Relaxed structures: amorphous In59Zn19Ga17Sn5 oxide

A learned potential made each cell by melting and quenching, and DFT then relaxed it at 0 K.

A cell of the glass, with its volume free (Ga7In25O60Sn2Zn8), relaxed in r2SCAN+rVV10:
102
Lattice="10.8397 0 0 0 10.8397 0 0 0 10.8397" pbc="T T T"
In 7.996 5.721 0.011
O 10.452 0.863 0.138
O 4.289 8.959 0.25
O 1.163 8.77 0.334
O 2.472 0.887 0.788
In 10.018 2.782 0.902
O 3.812 3.714 0.853
O 9.483 4.744 0.924
In 7.629 0.503 0.954
O 5.54 1.031 1.215
O 6.491 4.402 1.178
In 2.776 7.673 1.166
Zn 0.917 10.51 1.157
In 5.858 8.15 1.557
O 1.534 5.785 1.651
O 8.615 1.837 2.212
In 2.594 2.487 2.253
Ga 4.803 4.733 2.267
O 4.407 6.578 2.345
O 7.077 9.84 2.307
O 0.537 2.471 2.45
In 10.188 5.935 2.39
Zn 7.534 3.382 2.715
O 7.155 7.042 2.846
Ga 5.382 0.126 2.914
O 9.974 7.946 2.888
O 4.542 9.352 2.893
O 2.142 7.799 3.177
O 0.974 10.532 3.261
O 3.263 4.183 3.429
Ga 2.101 5.646 3.52
O 3.717 1.273 3.59
O 8.737 4.67 3.595
Ga 0.613 8.743 3.603
O 5.909 4.011 3.712
In 10.288 1.213 3.798
In 8.111 8.608 3.846
O 0.378 5.326 4.115
O 6.283 1.072 4.223
In 4.113 7.833 4.209
In 7.098 5.674 4.56
O 9.244 10.254 4.643
In 2.598 0.149 5.002
O 8.749 2.036 5.02
In 4.954 2.532 4.97
O 0.587 2.447 5.203
O 2.659 6.424 5.245
In 9.768 3.852 5.279
Zn 10.566 6.588 5.414
O 5.503 6.797 5.388
O 0.499 8.311 5.428
O 8.614 7.044 5.451
O 6.764 9.375 5.462
Sn 7.634 0.469 5.639
O 3.495 9.231 5.663
O 7.821 4.554 6.339
O 3.844 1.194 6.408
Zn 2.191 8.039 6.443
O 1.022 10.717 6.428
O 4.592 3.777 6.54
In 10.066 9.438 6.643
Ga 5.987 8.085 6.695
O 10.381 5.245 6.816
In 3.58 5.48 6.763
Zn 0.364 1.771 6.935
O 6.556 1.633 6.991
Ga 8.592 6.132 7.264
O 8.642 10.741 7.302
O 4.298 7.199 7.717
In 5.145 0.219 7.831
O 6.968 6.912 7.872
O 9.522 7.816 7.943
In 3.486 2.658 7.993
In 7.501 3.292 8.05
O 9.759 2.546 8.053
O 6.016 9.275 8.154
Ga 1.691 10.367 8.2
O 2.492 4.449 8.341
O 1.685 8.332 8.257
O 1.702 1.501 8.371
In 10.707 4.425 8.725
O 3.409 10.237 8.848
O 8.619 5.011 8.94
O 10.766 10.038 8.855
O 5.796 4.158 9.071
In 9.236 0.747 9.161
In 5.349 6.134 9.223
Zn 3.529 8.319 9.221
In 7.724 8.475 9.234
O 4.656 1.606 9.418
Sn 0.054 7.991 9.597
O 0.65 6.097 9.686
O 7.883 10.301 10.097
Zn 1.394 1.624 10.224
O 7.798 2.241 10.166
O 3.567 6.515 10.33
O 0.766 3.432 10.402
In 2.231 4.951 10.579
O 6.516 7.176 10.61
O 9.163 7.597 10.602
Zn 4.057 0.06 10.793
In 5.696 2.864 10.758

A cell of the glass, with its volume free (Ga7In25O60Sn2Zn8), relaxed in r2SCAN+rVV10:
102
Lattice="10.9457 0 0 0 10.9457 0 0 0 10.9457" pbc="T T T"
O 4.221 10.84 0.047
O 1.376 10.784 0.191
Sn 10.224 6.212 0.385
Zn 5.002 3.827 0.497
Zn 1.415 8.951 0.757
In 2.802 1.185 0.982
O 10.018 1.929 1.032
O 0.738 4.566 1.017
In 6.025 0.911 1.098
In 8.213 3.291 1.245
O 3.838 5.446 1.239
Ga 4.292 9.222 1.164
O 6.656 4.811 1.3
O 0.713 7.282 1.432
O 8.184 9.542 1.416
O 4.509 2.317 1.49
O 5.502 7.818 1.557
O 9.027 6.771 1.919
In 9.277 0.248 2.117
In 2.032 5.719 2.221
O 2.755 9.384 2.266
O 5.484 10.314 2.403
O 7.572 1.582 2.497
In 0.226 2.998 2.54
In 5.397 5.934 2.594
Zn 10.24 8.071 2.728
O 1.781 1.619 2.75
In 6.996 8.663 2.862
O 9.324 3.923 2.966
O 10.616 9.859 2.987
O 10.084 1.445 3.799
O 1.813 4.25 3.831
In 8.659 5.742 3.764
O 6.853 6.819 3.814
O 2.708 6.812 3.888
Ga 2.78 8.656 3.914
In 8.323 2.497 4.413
O 4.774 5.035 4.426
O 10.236 6.96 4.356
In 5.558 10.901 4.392
In 2.521 2.253 4.551
O 7.335 9.804 4.601
In 0.041 10.784 4.819
O 4.178 9.269 4.918
O 7.598 4.49 5.05
O 1.376 9.037 5.201
O 4.104 1.091 5.297
O 6.769 1.46 5.429
Sn 2.967 5.323 5.377
Ga 6.115 5.453 5.728
Ga 0.409 7.458 5.664
O 1.55 0.887 5.875
O 9.405 2.863 6.195
O 3.022 3.462 6.214
Zn 5.094 2.395 6.317
O 1.504 6.193 6.431
In 3.103 10.196 6.453
O 9.675 10.713 6.484
O 6.768 6.974 6.619
In 7.535 10.524 6.617
O 4.292 5.928 6.931
O 5.916 4.001 7.018
Zn 10.303 1.617 7.227
O 10.462 7.768 7.25
O 5.514 10.005 7.284
In 7.8 3.241 7.404
In 8.538 7.1 7.709
In 5.184 7.909 7.662
O 3.129 8.438 7.8
In 2.199 2.07 7.938
O 7.052 1.276 8.036
O 8.2 9.129 8.171
O 3.155 0.185 8.314
Ga 4.444 4.48 8.266
O 8.339 5.105 8.298
O 0.549 0.625 8.352
O 4.241 2.556 8.403
O 0.828 3.565 8.402
In 1.641 6.987 8.435
In 10.335 9.698 8.351
In 5.142 0.515 8.893
O 9.32 2.356 8.984
Zn 10.005 4.248 8.955
O 2.934 5.375 9.29
O 0.838 8.67 9.474
Zn 2.561 9.71 9.531
O 6.086 7.504 9.613
Ga 8.023 1.13 9.664
O 0.326 5.782 9.655
O 5.398 4.849 9.835
Ga 1.564 4.277 10.047
O 8.85 7.233 10.091
O 9.345 10.749 10.053
In 7.259 5.691 10.236
O 6.643 10.765 10.236
In 0.066 1.261 10.272
In 7.722 9.003 10.328
O 1.923 2.479 10.485
Zn 4.279 6.612 10.529
O 7.042 2.319 10.761
O 9.073 4.624 10.829
O 3.279 8.267 10.78

A cell of the glass, with its volume free (Ga7In23O57Sn2Zn8), relaxed in r2SCAN+rVV10:
97
Lattice="10.6795 0 0 0 10.6795 0 0 0 10.6795" pbc="T T T"
O 0.413 4.172 0.012
O 2.636 1.822 0.102
O 10.505 7.091 0.06
O 8.17 2.471 0.365
O 3.564 6.671 0.443
O 4.622 9.448 1.034
O 3.308 4.274 1.401
O 8.389 5.067 1.435
O 5.144 1.903 1.495
In 6.696 3.719 1.542
In 9.979 3.334 1.588
O 2.053 8.676 1.613
In 6.4 8.586 1.752
Sn 0.96 10.471 1.778
O 10.017 1.092 1.893
Zn 0.435 7.639 1.866
In 2.999 2.41 2.236
Ga 3.947 5.854 2.159
O 7.28 10.421 2.449
O 2.638 0.352 2.616
O 1.128 3.107 2.833
O 4.695 7.52 2.799
Ga 3.562 9.101 2.75
O 0.19 6.118 2.906
O 10.515 9.306 3.002
O 7.251 2.465 3.142
O 5.499 4.975 3.064
O 7.562 7.562 3.108
Sn 5.843 1.033 3.245
In 8.868 5.99 3.319
In 9.015 0.019 3.537
O 9.507 3.971 3.649
Ga 1.199 4.748 3.619
O 2.756 5.81 3.644
O 4.844 10.055 3.764
O 4.21 2.105 4.028
Zn 6.037 6.655 3.995
O 2.607 8.874 4.469
Ga 8.2 3.142 4.605
Zn 5.01 3.849 4.646
Zn 3.087 0.48 4.777
O 1.161 0.751 4.993
Ga 2.46 7.102 4.951
O 9.065 1.566 5.166
O 6.399 0.802 5.301
O 6.84 4.045 5.394
O 8.633 6.249 5.397
O 1.185 4.403 5.459
In 0.629 9.466 5.506
O 9.134 9.745 5.483
O 0.763 7.367 5.649
O 6.035 7.743 5.625
Zn 5.458 9.646 5.616
In 0.356 2.442 5.837
O 3.461 6.383 6.337
In 8.148 8.053 6.262
Ga 7.932 0.619 6.428
O 4.286 3.492 6.405
O 3.967 10.566 6.54
In 10.339 5.837 6.57
O 9.518 3.761 6.692
In 5.055 1.676 6.984
Ga 5.065 6.936 6.987
In 2.611 4.445 7.131
O 7.128 9.731 7.179
In 7.471 4.283 7.327
O 7.217 2.03 7.563
O 1.025 9.855 7.58
O 1.535 2.536 7.67
Zn 3.01 9.18 7.847
O 6.167 5.809 7.902
O 9.316 7.333 7.892
O 0.839 5.215 8.154
O 4.906 8.125 8.453
In 10.329 3.518 8.819
O 10.05 1.479 9.02
O 3.389 5.04 9.006
In 1.464 0.87 9.053
O 4.943 2.066 9.052
O 8.519 4.615 9.075
O 1.963 7.782 9.096
In 10.664 8.594 9.059
In 6.821 9.09 9.147
O 3.162 10.27 9.427
Zn 6.913 2.204 9.54
In 5.146 6.226 9.765
O 8.804 9.297 9.817
In 1.626 5.89 10.043
O 6.659 0.216 10.131
In 3.857 3.454 10.213
In 8.637 6.226 10.328
O 5.789 4.354 10.498
In 8.985 0.531 10.608
In 4.581 0.552 10.588
O 6.814 7.417 10.586
Zn 3.067 8.57 10.561
O 0.485 10.27 10.557

A cell of the glass, with its volume free (Ga7In25O60Sn2Zn8), relaxed in r2SCAN+rVV10:
102
Lattice="10.8723 0 0 0 10.8723 0 0 0 10.8723" pbc="T T T"
In 5.875 10.741 0.199
O 7.734 3.576 0.421
In 3.858 2.502 0.465
In 1.68 4.801 0.643
Sn 2.508 10.177 0.567
O 6.473 8.73 0.696
O 0.08 3.277 0.781
In 4.584 7.732 0.846
In 10.694 7.372 0.858
O 4.021 0.499 1.38
Zn 6.328 4.835 1.356
In 10.056 10.536 1.557
O 8.894 6.632 1.73
O 6.703 0.939 1.845
O 1.26 0.36 1.914
O 5.941 6.61 1.936
O 2.479 3.411 2.129
O 1.139 6.173 2.088
Ga 7.468 7.877 2.106
O 3.076 8.752 2.067
In 7.767 2.703 2.29
O 5.055 3.249 2.282
O 0.225 8.848 2.306
O 8.424 9.482 2.28
O 9.515 1.461 2.624
In 0.633 2.372 2.646
Zn 2.476 7.126 3.127
In 4.863 1.351 3.226
O 7.4 4.662 3.195
Ga 3.73 4.098 3.439
Ga 8.836 5.851 3.454
In 7.639 0.015 3.621
In 2.188 10.127 3.622
O 4 5.921 3.703
O 10.105 4.372 3.864
Zn 5.996 6.04 4.006
O 7.464 7.366 4.007
Zn 10.249 8.713 4.018
O 2.945 1.112 4.116
O 5.653 10.516 4.051
O 7.458 2.075 4.318
O 9.968 6.87 4.617
O 0.514 2.081 4.72
O 4.419 2.998 4.86
O 2.196 4.3 4.886
O 8.947 9.965 4.912
In 9.348 2.729 5.03
Sn 0.518 5.49 5.038
O 3.486 9.244 5.032
O 0.703 9.768 5.049
O 1.88 7.002 5.111
Ga 2.328 2.414 5.29
Ga 4.992 10.247 5.769
O 5.636 5.553 5.927
In 8.023 8.396 5.897
In 3.62 6.098 5.985
In 6.124 2.972 6.055
Zn 10.402 10.838 6.259
O 6.065 0.942 6.527
O 8.057 3.857 6.452
In 1.998 8.922 6.508
O 6.144 8.961 6.521
O 9.378 1.561 6.756
O 0.05 4.917 6.904
O 2.443 2.385 7.121
O 8.407 6.945 7.221
O 3.97 10.345 7.404
O 9.09 9.759 7.518
In 7.014 5.534 7.592
O 3.426 7.735 7.603
O 1.062 10.524 7.713
In 7.593 0.306 7.775
O 2.883 5.333 7.827
Ga 9.06 3.073 7.95
O 0.588 7.83 7.862
In 1.459 3.89 8.176
O 5.808 3.866 8.159
In 2.764 0.761 8.304
In 10.014 6.365 8.371
In 5.09 8.78 8.363
O 8.704 4.78 8.946
O 7.875 2.025 8.96
O 10.667 2.954 8.955
In 10.534 9.524 9.03
O 5.961 6.874 9.081
In 2.099 7.265 9.221
O 6.711 9.904 9.244
In 4.394 5.156 9.251
Ga 6.495 2.956 9.782
Zn 7.504 8.163 9.881
O 5.235 1.565 10
O 2.673 3.705 10.005
O 9.399 7.891 9.992
O 0.523 5.917 10.056
O 2.19 0.971 10.26
Zn 0.313 1.706 10.334
O 4.06 9.34 10.32
O 10.074 0.147 10.445
O 1.245 8.829 10.508
Zn 9.49 4.012 10.585
O 3.329 6.389 10.703
O 5.3 4.144 10.752

A cell of the glass, with its volume free (Ga7In25O60Sn2Zn8), relaxed in r2SCAN+rVV10:
102
Lattice="10.8471 0 0 0 10.8471 0 0 0 10.8471" pbc="T T T"
Zn 0.943 3.353 0.024
O 2.9 3.388 0.037
In 9.567 1.035 0.059
O 4.264 5.782 0.074
Zn 5.48 9.907 0.541
In 9.715 5.815 0.639
In 8.454 8.628 0.636
Zn 3.141 1.476 0.727
In 6.302 5.722 0.75
In 6.097 1.931 0.961
Zn 1.475 6.976 1.145
O 8.074 1.978 1.208
O 10.656 2.395 1.221
O 2.178 10.515 1.28
O 10.349 7.736 1.503
O 4.687 0.627 1.705
In 3.584 4.43 1.705
O 7.202 9.863 1.705
O 4.615 8.631 1.829
O 10.191 10.505 1.856
O 7.668 6.918 1.954
O 2.416 2.33 2.378
In 0.813 1.06 2.511
O 9.88 4.882 2.472
O 1.976 5.465 2.523
O 5.082 3.172 2.551
O 5.145 5.792 2.599
Ga 3.24 9.594 2.573
In 9.007 2.986 2.723
O 1.822 8.326 2.916
Sn 10.72 8.958 3.112
In 5.97 7.69 3.185
Ga 7.615 10.529 3.339
In 4.003 1.723 3.652
Zn 2.874 6.791 3.65
Zn 8.781 5.826 3.795
O 8.029 1.349 3.942
Zn 5.72 4.476 3.904
O 10.649 2.386 3.985
O 7.62 4.053 4.009
In 1.06 4.162 4.165
O 9.131 9.864 4.23
O 3.586 10.547 4.223
O 0.759 10.544 4.318
O 10.051 7.569 4.46
O 4.31 7.688 4.543
O 6.604 9.381 4.474
O 2.632 2.991 4.875
O 7.284 6.722 4.875
In 9.944 0.779 5.222
O 5.276 2.057 5.284
O 10.175 5.042 5.255
O 2.034 5.929 5.282
In 7.223 2.523 5.499
In 8.355 8.416 5.619
O 4.897 4.942 5.749
Zn 0.38 6.777 5.712
In 4.978 9.434 5.826
In 2.087 10.625 5.914
In 3.504 6.89 6.438
In 3.86 3.087 6.514
Sn 6.421 5.919 6.613
O 8.677 1.533 6.682
O 3.041 8.977 6.663
Ga 9.283 5.058 6.84
O 0.474 1.226 6.898
O 7.613 4.129 6.865
O 3.183 1.035 7.133
O 5.46 7.637 7.056
O 9.025 9.492 7.238
O 6.033 10.626 7.233
O 8.29 6.624 7.364
O 0.301 6.963 7.617
Ga 9.986 2.255 7.968
O 10.275 4.117 8.024
O 2.367 3.496 8.112
O 5.184 2.769 8.232
In 7.752 0.008 8.387
Ga 1.769 1.545 8.393
O 3.233 6.076 8.371
In 4.681 0.547 8.647
In 1.195 5.316 8.551
O 6.13 5.474 8.603
In 10.427 8.704 8.673
O 1.054 10.072 8.934
In 7.101 3.539 9.04
O 8.481 1.967 9.157
Ga 7.657 6.647 9.208
In 4.114 4.247 9.391
O 0.285 1.985 9.487
In 4.181 7.488 9.75
O 2.902 0.895 9.762
O 4.196 9.535 9.792
O 9.272 7.402 9.911
O 9.007 10.102 9.97
O 6.249 0.518 10.077
O 6.49 7.636 10.313
Ga 2.309 9.814 10.272
O 8.078 5.11 10.356
O 2.193 7.94 10.546
O 0.7 5.297 10.602
O 5.847 3.693 10.754

A cell of the glass, with its volume free (Ga7In25O60Sn2Zn8), relaxed in r2SCAN+rVV10:
102
Lattice="10.8844 0 0 0 10.8844 0 0 0 10.8844" pbc="T T T"
O 5.135 9.858 0.401
O 9.344 2.992 0.459
In 4.753 7.781 0.512
O 10.002 5.821 0.553
O 1.538 2.767 0.735
O 10.824 0.062 1.215
In 5.462 4.349 1.298
O 7.273 5.541 1.442
O 10.875 8.151 1.405
In 4.3 0.755 1.511
In 7.587 1.907 1.543
O 2.045 5.522 1.656
In 1.639 9.531 1.664
O 7.871 8.654 1.783
In 10.658 2.121 1.883
O 4.82 6.2 1.948
O 3.167 8.171 1.888
O 4.14 2.91 2.147
Sn 2.258 3.573 2.508
In 10.876 6.13 2.457
In 9.592 9.628 2.523
Ga 7.651 6.928 2.561
O 5.988 0.834 2.651
O 9.051 1.126 2.872
O 2.998 10.781 2.89
O 6.897 3.334 3.007
O 0.201 4.084 3.01
Sn 3.229 6.571 3.091
O 1.319 1.981 3.432
O 9.253 6.788 3.549
O 0.541 9.79 3.718
Ga 5.704 2.185 4.012
O 3.073 4.665 4.005
O 1.42 6.891 3.977
O 6.69 7.08 4.162
Ga 1.563 0.397 4.314
O 8.664 9.829 4.37
Zn 4.266 10.632 4.441
Ga 8.677 0.788 4.733
Zn 7.844 3.693 4.705
O 4.139 1.626 4.946
Zn 0.27 3.29 4.879
O 4.045 6.925 4.935
Zn 7.108 8.839 4.852
O 6.934 1.238 5.2
O 9.333 2.583 5.281
In 1.056 8.407 5.328
O 5.866 3.683 5.399
Zn 8.909 6.857 5.452
O 2.491 10.054 5.511
In 5.771 5.76 5.561
O 5.512 9.723 5.594
O 0.701 1.289 5.869
In 2.517 5.513 5.905
O 7.953 5.2 6.061
O 0.692 4.67 6.217
O 10.482 7.459 6.479
In 4.19 8.408 6.535
O 7.976 8.275 6.637
O 8.955 0.156 6.749
In 4.475 2.688 6.727
O 2.303 7.451 6.92
In 6.832 0.078 6.961
O 4.012 4.695 7.13
Zn 9.635 9.219 7.178
In 1.872 0.364 7.319
In 9.9 1.978 7.295
O 5.474 6.95 7.325
Ga 7.949 4.277 7.68
O 2.895 2.014 7.91
In 10.84 5.79 7.907
O 7.838 2.43 7.983
O 0.519 9.758 7.985
O 3.467 9.827 7.977
O 5.561 1.385 8.161
O 9.717 4.042 8.265
In 7.209 7.471 8.412
O 6.494 9.701 8.622
Zn 4.788 5.553 8.762
O 6.824 5.108 8.87
In 2.083 8.474 8.87
O 0.176 1.536 9.001
O 9.055 6.578 9.089
O 1.319 4.359 9.282
In 4.689 10.659 9.374
Ga 6.812 2.018 9.476
O 0.762 7.033 9.541
O 3.603 7.166 9.72
In 2.778 2.833 9.817
Zn 10.711 3.286 9.982
O 9.337 9.16 10.018
In 10.847 10.623 10.009
O 4.045 4.511 10.353
O 6.574 7.553 10.397
O 4.111 1.408 10.49
In 2.231 5.751 10.508
O 1.929 9.878 10.464
In 8.256 4.972 10.626
Ga 10.081 7.481 10.555
O 7.472 0.711 10.651
In 7.322 9.509 10.78
O 6.702 3.237 10.874
